Relaxed crystal structures

Ca4Mg3H14 (P-62m), relaxed in r2SCAN+rVV10:
{"group": "P-62m", "cell": {"a": 6.189, "c": 6.84}, "sites": [["Ca", "2c", "1/3", "2/3", 0], ["Ca", "2e", 0, 0, 0.233], ["Mg", "3g", 0.4407, 0, 0.5], ["H", "2d", "1/3", "2/3", 0.5], ["H", "3f", 0.7369, 0, 0], ["H", "3g", 0.7693, 0, 0.5], ["H", "6i", 0.3879, 0, 0.2241]]}

Rb2CaH4 (I4/mmm), relaxed in r2SCAN+rVV10:
{"group": "I4/mmm", "cell": {"a": 4.453, "c": 14.672}, "sites": [["Rb", "4e", 0, 0, 0.3523], ["Ca", "2a", 0, 0, 0], ["H", "4c", 0, 0.5, 0], ["H", "4e", 0, 0, 0.1566]]}

CsCaH3 (Pm-3m), relaxed in r2SCAN+rVV10:
{"group": "Pm-3m", "cell": {"a": 4.575}, "sites": [["Cs", "1a", 0, 0, 0], ["Ca", "1b", 0.5, 0.5, 0.5], ["H", "3c", 0, 0.5, 0.5]]}

KCaH3 (Pnma), relaxed in r2SCAN+rVV10:
{"group": "Pnma", "cell": {"a": 6.248, "b": 8.85, "c": 6.255}, "sites": [["K", "4c", 0.0152, 0.25, 0.9971], ["Ca", "4b", 0, 0, 0.5], ["H", "4c", 0.4893, 0.25, 0.0538], ["H", "8d", 0.2795, 0.0274, 0.7204]]}

CaH2 (Pnma), relaxed in r2SCAN+rVV10:
{"group": "Pnma", "cell": {"a": 5.864, "b": 3.543, "c": 6.74}, "sites": [["Ca", "4c", 0.2393, 0.25, 0.1114], ["H", "4c", 0.3553, 0.25, 0.428], ["H", "4c", 0.9737, 0.25, 0.6769]]}

Ba2MgH6 (P-3m1), relaxed in r2SCAN+rVV10:
{"group": "P-3m1", "cell": {"a": 5.667, "c": 4.492}, "sites": [["Ba", "2d", "1/3", "2/3", 0.7317], ["Mg", "1a", 0, 0, 0], ["H", "6i", 0.1713, 0.8287, 0.2259]]}

Sr2MgH6 (P-3m1), relaxed in r2SCAN+rVV10:
{"group": "P-3m1", "cell": {"a": 5.449, "c": 4.171}, "sites": [["Sr", "2d", "1/3", "2/3", 0.736], ["Mg", "1a", 0, 0, 0], ["H", "6i", 0.1769, 0.8231, 0.2355]]}
